Relaxed structures from a DFT study of Re on Mo's site beside O on S's site in free-standing monolayer 2H-MoS2

They can include metastable forms and reference structures, such as a clean host or a free molecule. Learned potentials proposed many of the starting structures, and made any amorphous part.

A slab (Mo35OReS71, charge +2, net moment 1 μB), relaxed in r2SCAN+rVV10:
108
Lattice="19.0338 0 0 -9.5169 16.4837 0 0 0 19" pbc="T T F"
S -0.001 1.809 7.845
S 3.172 1.846 7.981
S 6.342 1.837 8.027
S 9.516 1.836 8.038
S 12.69 1.837 8.025
S 15.86 1.846 7.979
S -1.596 4.56 7.987
S 1.595 4.559 7.988
S 4.765 4.581 8.025
S 7.932 4.581 8.043
S 11.1 4.581 8.042
S 14.267 4.581 8.023
S -3.177 7.317 8.031
S -0.001 7.321 8.015
S 3.176 7.317 8.032
S 6.348 7.325 8.043
S 9.516 7.326 8.048
S 12.684 7.326 8.042
S -4.767 10.072 8.04
S -1.591 10.07 8.034
S 1.589 10.07 8.034
S 4.765 10.071 8.04
S 7.932 10.07 8.041
S 11.1 10.07 8.041
S -6.357 12.824 8.027
S -3.179 12.821 8.032
S -0.001 12.821 8.034
S 3.177 12.82 8.031
S 6.355 12.823 8.025
S 9.516 12.811 8.018
S -7.96 15.571 7.987
S -4.763 15.569 8.009
S -1.589 15.572 8.032
S 1.587 15.572 8.03
S 4.761 15.568 8.006
S 7.959 15.57 7.986
Mo 3.146 0.014 9.538
Mo 15.886 0.014 9.536
Re -0.001 0.072 9.477
Mo -1.523 2.696 9.491
Mo 1.521 2.696 9.492
Mo -0.001 5.463 9.544
Mo 6.329 0.005 9.577
Mo 9.516 0.003 9.587
Mo 12.703 0.005 9.575
Mo 4.739 2.747 9.571
Mo 7.924 2.747 9.592
Mo 11.108 2.747 9.591
Mo 14.293 2.747 9.568
Mo 3.163 5.469 9.572
Mo 6.34 5.491 9.594
Mo 9.516 5.493 9.6
Mo 12.692 5.491 9.592
Mo 15.869 5.469 9.57
Mo -1.586 8.227 9.579
Mo 1.584 8.227 9.58
Mo 4.757 8.235 9.593
Mo 7.93 8.242 9.601
Mo 11.102 8.242 9.601
Mo 14.275 8.235 9.592
Mo -3.179 10.989 9.588
Mo -0.001 10.985 9.586
Mo 3.177 10.989 9.588
Mo 6.352 10.998 9.591
Mo 9.516 10.994 9.592
Mo 12.679 10.998 9.592
Mo -4.773 13.746 9.577
Mo -1.592 13.74 9.585
Mo 1.59 13.74 9.584
Mo 4.772 13.746 9.575
Mo 7.948 13.758 9.567
Mo 11.084 13.759 9.568
O -0.002 1.798 10.563
S 3.099 1.835 11.094
S 6.32 1.831 11.135
S 9.517 1.83 11.144
S 12.713 1.831 11.133
S 15.932 1.835 11.093
S -1.553 4.498 11.091
S 1.55 4.497 11.091
S 4.74 4.565 11.136
S 11.108 4.574 11.15
S 14.292 4.565 11.134
S -3.163 7.299 11.133
S -0.001 7.287 11.12
S 3.161 7.3 11.134
S -4.763 10.075 11.144
S -1.588 10.063 11.136
S 1.586 10.063 11.136
S 4.761 10.075 11.144
S -6.365 12.848 11.134
S -3.185 12.829 11.136
S -0.001 12.822 11.137
S 3.184 12.829 11.134
S 6.363 12.848 11.133
S 9.516 12.843 11.136
S -7.995 15.649 11.076
S -4.796 15.586 11.119
S -1.598 15.574 11.135
S 1.598 15.574 11.134
S 4.794 15.587 11.116
S 7.993 15.649 11.075
S 7.924 4.574 11.151
S 6.339 7.322 11.151
S 9.516 7.326 11.155
S 12.693 7.321 11.15
S 7.931 10.082 11.151
S 11.101 10.081 11.152

A slab (Mo35OReS71, charge +1), relaxed in r2SCAN+rVV10:
108
Lattice="19.0338 0 0 -9.5169 16.4837 0 0 0 19" pbc="T T F"
S 0.001 1.812 7.844
S 3.175 1.848 7.977
S 6.344 1.838 8.022
S 9.517 1.837 8.032
S 12.689 1.838 8.02
S 15.86 1.848 7.975
S -1.596 4.563 7.982
S 1.596 4.563 7.983
S 4.766 4.583 8.019
S 7.933 4.581 8.037
S 11.1 4.582 8.036
S 14.267 4.583 8.017
S -3.176 7.318 8.024
S 0 7.323 8.009
S 3.177 7.318 8.025
S 6.348 7.326 8.038
S 9.517 7.326 8.043
S 12.686 7.326 8.037
S -4.765 10.071 8.035
S -1.589 10.07 8.029
S 1.589 10.07 8.028
S 4.765 10.071 8.035
S 7.933 10.069 8.037
S 11.101 10.069 8.037
S -6.355 12.823 8.023
S -3.176 12.82 8.027
S 0 12.821 8.029
S 3.176 12.82 8.026
S 6.355 12.823 8.021
S 9.517 12.81 8.015
S -7.958 15.571 7.985
S -4.76 15.569 8.005
S -1.587 15.572 8.027
S 1.587 15.572 8.026
S 4.76 15.569 8.003
S 7.959 15.571 7.984
Mo 3.149 0.015 9.535
Mo 15.886 0.015 9.534
Re 0 0.073 9.475
Mo -1.523 2.698 9.488
Mo 1.524 2.698 9.489
Mo 0 5.465 9.54
Mo 6.331 0.006 9.574
Mo 9.517 0.004 9.584
Mo 12.703 0.006 9.572
Mo 4.741 2.749 9.567
Mo 7.926 2.748 9.589
Mo 11.108 2.748 9.588
Mo 14.293 2.749 9.565
Mo 3.164 5.47 9.568
Mo 6.342 5.492 9.591
Mo 9.517 5.494 9.598
Mo 12.692 5.492 9.589
Mo 15.869 5.47 9.567
Mo -1.585 8.228 9.576
Mo 1.585 8.228 9.576
Mo 4.758 8.235 9.59
Mo 7.931 8.242 9.598
Mo 11.103 8.242 9.598
Mo 14.276 8.235 9.589
Mo -3.177 10.988 9.585
Mo 0 10.985 9.583
Mo 3.177 10.988 9.585
Mo 6.353 10.997 9.588
Mo 9.517 10.993 9.589
Mo 12.681 10.997 9.589
Mo -4.771 13.746 9.574
Mo -1.59 13.739 9.582
Mo 1.591 13.739 9.582
Mo 4.772 13.746 9.572
Mo 7.948 13.758 9.564
Mo 11.085 13.758 9.565
O 0 1.798 10.565
S 3.102 1.836 11.093
S 6.322 1.833 11.134
S 9.518 1.831 11.143
S 12.713 1.833 11.132
S 15.932 1.837 11.091
S -1.552 4.5 11.089
S 1.552 4.5 11.09
S 4.742 4.567 11.135
S 11.109 4.575 11.149
S 14.292 4.567 11.133
S -3.162 7.3 11.133
S 0 7.288 11.118
S 3.161 7.301 11.134
S 12.695 7.322 11.15
S -4.761 10.074 11.143
S -1.586 10.062 11.136
S 1.586 10.063 11.136
S 4.761 10.075 11.143
S -6.363 12.847 11.132
S -3.183 12.828 11.135
S 0 12.822 11.137
S 3.184 12.829 11.134
S 6.363 12.847 11.131
S 9.517 12.842 11.134
S -7.993 15.649 11.073
S -4.793 15.587 11.116
S -1.597 15.574 11.135
S 1.598 15.574 11.134
S 4.793 15.587 11.114
S 7.993 15.649 11.072
S 7.926 4.575 11.15
S 6.339 7.322 11.151
S 9.517 7.325 11.156
S 7.932 10.08 11.15
S 11.102 10.08 11.15

A slab (Mo35OReS71, net moment 1 μB), relaxed in r2SCAN+rVV10:
108
Lattice="19.0338 0 0 -9.5169 16.4837 0 0 0 19" pbc="T T F"
S 0 1.821 7.845
S 6.345 1.838 8.026
S 9.517 1.837 8.037
S 12.689 1.838 8.026
S 3.176 1.85 7.979
S 15.858 1.85 7.978
S -1.598 4.573 7.981
S 1.598 4.573 7.981
S 4.766 4.587 8.021
S 7.933 4.582 8.04
S 11.101 4.582 8.04
S 14.268 4.587 8.021
S -3.175 7.325 8.024
S 0 7.332 8.009
S 3.175 7.325 8.025
S 6.348 7.327 8.04
S 9.517 7.326 8.045
S 12.686 7.327 8.04
S -4.761 10.072 8.036
S -1.588 10.075 8.029
S 1.588 10.075 8.029
S 4.761 10.072 8.036
S 7.929 10.068 8.041
S 11.105 10.068 8.041
S -6.349 12.819 8.024
S -3.173 12.821 8.031
S 0 12.823 8.031
S 3.173 12.821 8.031
S 6.35 12.819 8.024
S 9.517 12.805 8.017
S -7.957 15.569 7.998
S -4.758 15.569 8.008
S -1.586 15.572 8.03
S 1.586 15.572 8.03
S 4.758 15.569 8.008
S 7.957 15.569 7.998
Mo 3.159 0.023 9.537
Mo 15.875 0.023 9.537
Re 0 0.084 9.476
Mo -1.533 2.714 9.486
Mo 1.533 2.714 9.486
Mo 0 5.474 9.538
Mo 6.334 0.003 9.576
Mo 9.517 0.004 9.587
Mo 12.7 0.003 9.575
Mo 7.926 2.749 9.59
Mo 11.108 2.749 9.59
Mo 4.74 2.752 9.568
Mo 14.294 2.752 9.568
Mo -3.163 5.481 9.566
Mo 3.163 5.481 9.566
Mo 6.342 5.493 9.59
Mo 9.517 5.494 9.599
Mo 12.692 5.493 9.59
Mo -4.755 8.238 9.59
Mo -1.585 8.234 9.576
Mo 1.585 8.234 9.576
Mo 4.755 8.238 9.59
Mo 7.931 8.241 9.598
Mo 11.103 8.241 9.598
Mo -6.345 10.995 9.59
Mo -3.173 10.989 9.586
Mo 0 10.989 9.584
Mo 3.174 10.989 9.586
Mo 6.345 10.995 9.59
Mo 9.517 10.99 9.59
Mo -4.768 13.744 9.575
Mo -1.588 13.74 9.584
Mo 1.588 13.74 9.584
Mo 4.769 13.744 9.575
Mo 7.945 13.736 9.567
Mo 11.089 13.736 9.567
O 0 1.816 10.549
S 3.101 1.841 11.091
S 6.321 1.833 11.132
S 9.517 1.833 11.144
S 12.713 1.833 11.132
S 15.933 1.841 11.091
S -1.553 4.511 11.086
S 1.553 4.511 11.086
S 4.739 4.573 11.131
S 7.925 4.576 11.149
S 11.11 4.576 11.149
S 14.295 4.572 11.131
S -3.159 7.306 11.133
S 0 7.295 11.116
S 3.159 7.306 11.133
S 6.339 7.323 11.149
S 12.695 7.323 11.149
S -4.757 10.075 11.143
S -1.585 10.065 11.136
S 1.585 10.065 11.136
S 4.757 10.075 11.143
S 7.929 10.079 11.148
S 11.105 10.079 11.148
S -6.358 12.843 11.133
S -3.18 12.828 11.134
S 0 12.823 11.138
S 3.18 12.828 11.134
S 6.358 12.843 11.133
S 9.517 12.836 11.135
S -7.995 15.644 11.062
S -4.792 15.588 11.115
S -1.596 15.574 11.136
S 1.596 15.574 11.136
S 4.792 15.588 11.115
S 7.995 15.644 11.062
S 9.517 7.326 11.155

A slab (Mo35OReS71, charge +1), relaxed in HSE06:
108
Lattice="18.902 0 0 -9.451 16.3696 0 0 0 19" pbc="T T F"
S 0 1.804 7.857
S 3.151 1.835 7.984
S 6.3 1.826 8.027
S 9.451 1.824 8.038
S 12.602 1.826 8.027
S 15.751 1.835 7.984
S -1.585 4.532 7.99
S 1.585 4.532 7.99
S 11.024 4.55 8.041
S 4.733 4.551 8.023
S 7.878 4.55 8.041
S 14.169 4.551 8.023
S -3.154 7.269 8.03
S 0 7.274 8.015
S 3.154 7.269 8.03
S 6.304 7.276 8.042
S 9.451 7.276 8.047
S 12.598 7.276 8.042
S -4.731 10.002 8.04
S -1.578 10.002 8.034
S 1.578 10.002 8.034
S 4.731 10.002 8.04
S 7.878 10.001 8.041
S 11.024 10.001 8.041
S -6.309 12.734 8.028
S -3.153 12.732 8.033
S 0 12.733 8.035
S 3.154 12.732 8.033
S 6.31 12.734 8.028
S 9.451 12.722 8.02
S -7.901 15.463 7.992
S -4.726 15.461 8.011
S -1.576 15.464 8.033
S 1.576 15.464 8.033
S 4.726 15.461 8.011
S 7.901 15.463 7.992
Mo 3.127 0.014 9.535
Mo 15.775 0.014 9.535
Re 0 0.072 9.478
Mo -1.513 2.682 9.491
Mo 1.513 2.683 9.49
Mo 0 5.43 9.539
Mo 6.288 0.007 9.572
Mo 9.451 0.004 9.582
Mo 12.614 0.006 9.572
Mo 4.708 2.731 9.564
Mo 7.871 2.73 9.585
Mo 11.032 2.73 9.585
Mo 14.194 2.731 9.564
Mo 3.143 5.434 9.565
Mo 15.759 5.434 9.565
Mo 6.298 5.455 9.586
Mo 9.451 5.456 9.593
Mo 12.604 5.455 9.586
Mo -1.574 8.172 9.573
Mo 1.574 8.172 9.573
Mo 4.725 8.179 9.586
Mo 7.876 8.186 9.594
Mo 11.026 8.186 9.594
Mo 14.177 8.179 9.586
Mo -3.154 10.913 9.583
Mo 0 10.91 9.581
Mo 3.154 10.913 9.583
Mo 6.308 10.921 9.586
Mo 9.451 10.918 9.586
Mo 12.594 10.921 9.586
Mo -1.579 13.645 9.58
Mo 1.579 13.645 9.58
Mo -4.737 13.651 9.571
Mo 4.738 13.651 9.571
Mo 7.892 13.663 9.563
Mo 11.01 13.663 9.563
O 0 1.791 10.558
S 3.083 1.825 11.083
S 6.278 1.821 11.122
S 9.451 1.82 11.132
S 12.624 1.821 11.122
S 15.819 1.825 11.083
S -1.543 4.474 11.081
S 1.543 4.474 11.08
S 4.71 4.537 11.123
S 7.871 4.544 11.138
S 11.031 4.544 11.138
S 14.192 4.537 11.123
S 0 7.24 11.108
S -3.14 7.251 11.122
S 3.14 7.251 11.122
S 6.296 7.272 11.138
S 9.451 7.275 11.143
S 12.606 7.272 11.138
S -4.728 10.005 11.132
S -1.575 9.994 11.125
S 1.575 9.994 11.125
S 4.728 10.005 11.132
S 7.877 10.01 11.138
S 11.025 10.01 11.138
S -3.161 12.739 11.124
S 0 12.733 11.127
S 3.161 12.739 11.124
S -6.318 12.757 11.121
S 6.318 12.757 11.121
S 9.451 12.752 11.124
S -7.933 15.536 11.067
S -4.757 15.479 11.106
S -1.585 15.467 11.124
S 1.585 15.467 11.124
S 4.758 15.479 11.106
S 7.933 15.536 11.066

A slab (Mo35OReS71, net moment 1 μB), relaxed in HSE06:
108
Lattice="18.902 0 0 -9.451 16.3696 0 0 0 19" pbc="T T F"
S 0 1.88 7.843
S 3.142 1.838 7.995
S 6.294 1.822 8.04
S 12.608 1.822 8.04
S 15.76 1.838 7.996
S -1.589 4.566 7.997
S 1.589 4.566 7.997
S 4.73 4.553 8.036
S 14.172 4.553 8.036
S -3.154 7.28 8.042
S 0 7.293 8.026
S 3.154 7.28 8.042
S -1.577 10.01 8.047
S 1.577 10.01 8.047
S -6.302 12.715 8.033
S -3.155 12.733 8.048
S 0 12.736 8.047
S 3.155 12.733 8.048
S 6.302 12.715 8.033
S 9.451 12.686 8.037
S -7.935 15.445 8.025
S 7.935 15.445 8.025
S -4.742 15.459 8.024
S -1.58 15.463 8.045
S 1.58 15.463 8.045
S 4.742 15.459 8.024
S 9.451 1.82 8.051
S 7.876 4.544 8.056
S 11.026 4.544 8.056
S 6.301 7.27 8.057
S 9.451 7.266 8.063
S 12.601 7.27 8.057
S -4.726 9.998 8.053
S 4.726 9.998 8.053
S 7.871 9.984 8.06
S 11.031 9.984 8.06
Mo 3.115 0.015 9.542
Mo 15.788 0.015 9.542
Re 0 0.19 9.471
Mo -1.512 2.725 9.497
Mo 1.512 2.725 9.497
Mo 0 5.454 9.55
Mo 6.28 0.002 9.582
Mo 9.451 0.002 9.594
Mo 12.622 0.002 9.582
Mo 4.701 2.731 9.574
Mo 7.868 2.723 9.597
Mo 11.034 2.723 9.597
Mo 14.201 2.731 9.574
Mo -3.144 5.45 9.577
Mo 3.144 5.45 9.577
Mo 6.295 5.449 9.6
Mo 9.451 5.447 9.608
Mo 12.607 5.449 9.6
Mo -4.721 8.179 9.601
Mo -1.574 8.183 9.587
Mo 1.574 8.183 9.587
Mo 4.721 8.179 9.601
Mo 7.873 8.172 9.61
Mo 11.029 8.172 9.61
Mo -6.296 10.91 9.601
Mo -3.152 10.913 9.597
Mo 0 10.916 9.594
Mo 3.152 10.913 9.597
Mo 6.296 10.911 9.601
Mo 9.451 10.89 9.604
Mo -4.744 13.646 9.584
Mo -1.579 13.646 9.593
Mo 1.579 13.646 9.593
Mo 4.744 13.646 9.584
Mo 7.89 13.591 9.579
Mo 11.013 13.591 9.579
O 0 1.883 10.587
S -7.974 15.528 11.043
S 7.974 15.528 11.044
S 3.07 1.827 11.087
S 6.27 1.817 11.131
S 9.451 1.815 11.143
S 12.632 1.817 11.131
S 15.832 1.827 11.087
S -1.545 4.503 11.094
S 1.545 4.502 11.094
S 4.705 4.535 11.134
S 11.034 4.536 11.15
S 14.197 4.535 11.134
S -3.138 7.26 11.137
S 0 7.256 11.123
S 3.138 7.26 11.137
S -4.721 10.001 11.149
S -1.574 10.001 11.14
S 1.574 10.001 11.14
S 4.721 10.001 11.149
S -6.308 12.74 11.144
S -3.162 12.742 11.135
S 0 12.738 11.14
S 3.162 12.742 11.135
S 6.308 12.74 11.144
S 9.451 12.716 11.141
S -4.777 15.48 11.113
S -1.59 15.467 11.134
S 1.59 15.467 11.135
S 4.777 15.48 11.113
S 7.868 4.536 11.15
S 6.292 7.264 11.152
S 9.451 7.264 11.157
S 12.61 7.264 11.152
S 7.869 9.993 11.153
S 11.033 9.993 11.153

A slab (Mo35OReS71, charge -1, net moment 2 μB), relaxed in r2SCAN+rVV10:
108
Lattice="19.0338 0 0 -9.5169 16.4837 0 0 0 19" pbc="T T F"
S -0.003 1.819 7.846
S 6.343 1.839 8.029
S 9.514 1.837 8.04
S 12.685 1.839 8.029
S 3.176 1.851 7.983
S 15.852 1.851 7.983
S -1.599 4.577 7.986
S 1.593 4.577 7.986
S 4.764 4.588 8.025
S 7.931 4.583 8.043
S 11.097 4.583 8.043
S 14.264 4.588 8.024
S -3.178 7.327 8.029
S -0.003 7.333 8.013
S 3.173 7.327 8.029
S 6.344 7.329 8.044
S 9.514 7.327 8.049
S 12.684 7.329 8.044
S -4.763 10.073 8.04
S -1.59 10.076 8.033
S 1.584 10.076 8.033
S 4.757 10.073 8.04
S 7.927 10.07 8.044
S 11.101 10.07 8.044
S -6.35 12.821 8.027
S -3.175 12.821 8.033
S -0.003 12.823 8.034
S 3.169 12.821 8.033
S 6.344 12.821 8.027
S 9.514 12.806 8.022
S -7.958 15.57 8
S -4.759 15.568 8.011
S -1.587 15.572 8.033
S 1.581 15.572 8.033
S 4.752 15.568 8.011
S 7.952 15.569 8
Mo 3.158 0.022 9.537
Mo 15.87 0.022 9.537
Re -0.003 0.079 9.474
Mo -1.536 2.716 9.486
Mo 1.53 2.716 9.486
Mo -0.003 5.477 9.54
Mo 6.333 0.005 9.576
Mo 9.514 0.004 9.588
Mo 12.695 0.005 9.576
Mo 7.923 2.75 9.591
Mo 11.105 2.75 9.591
Mo 4.741 2.754 9.568
Mo 14.287 2.754 9.568
Mo 3.162 5.483 9.568
Mo 6.339 5.495 9.592
Mo 9.514 5.496 9.6
Mo 12.689 5.495 9.591
Mo 15.866 5.483 9.568
Mo -4.758 8.24 9.592
Mo -1.587 8.236 9.577
Mo 1.581 8.236 9.577
Mo 4.752 8.24 9.591
Mo 7.928 8.243 9.6
Mo 11.1 8.243 9.6
Mo -6.348 10.996 9.591
Mo -3.175 10.991 9.588
Mo -0.003 10.99 9.586
Mo 3.169 10.991 9.588
Mo 6.342 10.996 9.591
Mo 9.514 10.991 9.592
Mo -4.768 13.744 9.576
Mo -1.59 13.74 9.585
Mo 1.584 13.74 9.585
Mo 4.762 13.744 9.576
Mo 7.939 13.74 9.568
Mo 11.089 13.74 9.568
O -0.003 1.813 10.542
S 3.1 1.843 11.087
S 6.319 1.834 11.131
S 9.514 1.833 11.143
S 12.709 1.834 11.131
S 15.928 1.843 11.087
S -1.556 4.512 11.085
S 1.55 4.512 11.085
S 4.737 4.572 11.13
S 7.922 4.577 11.148
S 11.106 4.577 11.148
S 14.29 4.572 11.13
S -3.163 7.308 11.132
S -0.003 7.296 11.115
S 3.157 7.308 11.132
S 6.335 7.325 11.148
S 12.693 7.325 11.148
S -4.759 10.076 11.143
S -1.587 10.067 11.136
S 1.581 10.067 11.136
S 4.753 10.076 11.143
S 7.926 10.081 11.147
S 11.102 10.081 11.147
S -6.358 12.844 11.131
S -3.182 12.829 11.134
S -0.003 12.823 11.138
S 3.177 12.829 11.134
S 6.352 12.844 11.131
S 9.514 12.838 11.131
S -7.997 15.646 11.06
S -4.792 15.587 11.113
S -1.598 15.574 11.135
S 1.592 15.574 11.135
S 4.787 15.587 11.113
S 7.991 15.647 11.06
S 9.514 7.327 11.154

A slab (Mo35OReS71, charge -1), relaxed in r2SCAN+rVV10:
108
Lattice="19.0338 0 0 -9.5169 16.4837 0 0 0 19" pbc="T T F"
S 0 1.826 7.845
S 6.346 1.838 8.031
S 9.517 1.839 8.041
S 12.687 1.838 8.031
S 3.177 1.851 7.98
S 15.856 1.851 7.98
S -1.6 4.58 7.982
S 1.6 4.58 7.982
S 4.766 4.59 8.025
S 7.932 4.582 8.044
S 11.101 4.582 8.044
S 14.268 4.59 8.025
S -3.174 7.329 8.026
S 0 7.337 8.011
S 3.174 7.329 8.026
S 6.348 7.328 8.044
S 9.517 7.327 8.049
S 12.685 7.328 8.044
S -4.759 10.074 8.039
S -1.588 10.077 8.031
S 1.588 10.077 8.032
S 4.758 10.074 8.039
S 7.927 10.068 8.045
S 11.107 10.068 8.045
S -6.346 12.817 8.026
S -3.17 12.822 8.034
S 0 12.825 8.033
S 3.17 12.822 8.034
S 6.346 12.817 8.026
S 9.517 12.803 8.019
S -7.954 15.568 8.006
S -4.757 15.57 8.012
S -1.586 15.572 8.033
S 1.585 15.572 8.033
S 4.756 15.57 8.012
S 7.954 15.567 8.006
Mo 3.163 0.028 9.538
Mo 15.87 0.028 9.537
Re 0 0.09 9.473
Mo -1.537 2.721 9.483
Mo 1.537 2.721 9.483
Mo 0 5.478 9.537
Mo 6.336 0.002 9.577
Mo 9.517 0.004 9.589
Mo 12.697 0.002 9.577
Mo 4.74 2.753 9.569
Mo 7.926 2.75 9.592
Mo 11.108 2.75 9.592
Mo 14.293 2.753 9.569
Mo -3.162 5.488 9.566
Mo 3.162 5.488 9.566
Mo 6.342 5.494 9.592
Mo 9.517 5.496 9.601
Mo 12.691 5.494 9.592
Mo -4.753 8.239 9.591
Mo -1.586 8.238 9.576
Mo 1.586 8.238 9.576
Mo 4.753 8.239 9.591
Mo 7.931 8.242 9.6
Mo 11.103 8.242 9.6
Mo -6.341 10.995 9.591
Mo -3.172 10.99 9.588
Mo 0 10.991 9.585
Mo 3.172 10.99 9.588
Mo 6.341 10.995 9.591
Mo 9.517 10.99 9.591
Mo -4.767 13.744 9.576
Mo -1.586 13.741 9.586
Mo 1.585 13.741 9.586
Mo 4.767 13.744 9.576
Mo 7.942 13.725 9.568
Mo 11.092 13.725 9.568
O 0 1.827 10.535
S 3.098 1.844 11.09
S 6.322 1.833 11.131
S 9.517 1.835 11.144
S 12.712 1.833 11.131
S 15.935 1.844 11.09
S -1.554 4.514 11.082
S 1.553 4.514 11.082
S 4.737 4.576 11.129
S 7.923 4.577 11.149
S 11.11 4.577 11.149
S 14.296 4.576 11.129
S -3.158 7.309 11.132
S 0 7.299 11.113
S 3.158 7.309 11.132
S 6.338 7.324 11.148
S 12.695 7.324 11.148
S -4.754 10.076 11.143
S -1.585 10.067 11.135
S 1.584 10.067 11.135
S 4.754 10.076 11.143
S 7.926 10.079 11.146
S 11.107 10.079 11.146
S -6.355 12.84 11.132
S -3.178 12.829 11.133
S 0 12.824 11.139
S 3.178 12.829 11.133
S 6.355 12.84 11.132
S 9.517 12.836 11.134
S -7.996 15.642 11.053
S -4.791 15.589 11.114
S -1.596 15.574 11.137
S 1.596 15.574 11.137
S 4.791 15.589 11.114
S 7.996 15.642 11.053
S 9.517 7.328 11.155

A slab (Mo35OReS71, charge -1), relaxed in HSE06:
108
Lattice="18.902 0 0 -9.451 16.3696 0 0 0 19" pbc="T T F"
S 0 1.821 7.857
S 3.155 1.837 7.989
S 6.303 1.823 8.038
S 9.451 1.824 8.047
S 12.599 1.822 8.038
S 15.746 1.838 7.989
S 7.878 4.548 8.048
S 11.024 4.548 8.048
S -1.59 4.552 7.988
S 1.59 4.551 7.988
S 4.733 4.557 8.031
S 14.169 4.557 8.031
S -3.152 7.279 8.03
S 0 7.288 8.017
S 3.152 7.279 8.03
S 6.304 7.275 8.048
S 12.598 7.275 8.048
S -4.723 10.001 8.042
S -1.576 10.007 8.036
S 1.576 10.007 8.036
S 4.723 10.001 8.042
S 7.87 9.995 8.05
S 11.032 9.995 8.05
S -6.298 12.723 8.03
S -3.147 12.731 8.04
S 0 12.735 8.039
S 3.147 12.731 8.04
S 6.299 12.723 8.031
S 9.451 12.709 8.024
S -7.895 15.455 8.019
S -4.721 15.46 8.019
S -1.573 15.461 8.039
S 1.573 15.461 8.039
S 4.721 15.46 8.019
S 7.895 15.456 8.019
S 9.451 7.274 8.052
Mo 3.148 0.027 9.539
Mo 15.754 0.028 9.539
Re 0.001 0.092 9.476
Mo -1.533 2.71 9.484
Mo 1.532 2.71 9.484
Mo 0 5.443 9.536
Mo 9.451 0.002 9.588
Mo 4.708 2.734 9.568
Mo 7.871 2.73 9.59
Mo 11.03 2.729 9.59
Mo 14.194 2.734 9.568
Mo -3.14 5.453 9.563
Mo 3.141 5.453 9.563
Mo 6.299 5.454 9.588
Mo 9.451 5.455 9.597
Mo 12.603 5.455 9.589
Mo -4.72 8.181 9.587
Mo -1.575 8.182 9.573
Mo 1.575 8.182 9.573
Mo 4.72 8.181 9.587
Mo 7.876 8.181 9.596
Mo 11.026 8.181 9.596
Mo -6.293 10.915 9.588
Mo -3.148 10.911 9.585
Mo 0 10.914 9.582
Mo 3.148 10.911 9.585
Mo 6.293 10.915 9.588
Mo 9.451 10.909 9.587
Mo -4.732 13.645 9.574
Mo -1.573 13.644 9.584
Mo 1.573 13.644 9.584
Mo 4.733 13.645 9.574
Mo 7.885 13.616 9.566
Mo 11.017 13.616 9.566
Mo -3.156 16.368 9.576
Mo 3.156 16.368 9.576
O 0 1.826 10.521
S -7.937 15.522 11.042
S 7.938 15.522 11.042
S 3.08 1.831 11.082
S 6.279 1.818 11.12
S 9.451 1.82 11.134
S 12.623 1.818 11.12
S 15.821 1.831 11.082
S -1.546 4.491 11.074
S 1.546 4.49 11.074
S 4.705 4.545 11.118
S 7.869 4.543 11.138
S 11.033 4.543 11.138
S 14.197 4.546 11.118
S -3.136 7.26 11.122
S 0 7.251 11.103
S 3.136 7.26 11.122
S 6.295 7.271 11.136
S 9.451 7.274 11.143
S 12.607 7.271 11.136
S -4.719 10.003 11.133
S -1.573 9.996 11.125
S 1.573 9.996 11.125
S 4.72 10.003 11.132
S 7.87 10.005 11.134
S 11.032 10.005 11.134
S -6.308 12.744 11.123
S -3.155 12.737 11.123
S 0 12.733 11.129
S 3.155 12.737 11.123
S 6.308 12.744 11.122
S 9.451 12.739 11.123
S -4.754 15.478 11.105
S -1.583 15.463 11.128
S 1.583 15.463 11.128
S 4.754 15.478 11.105
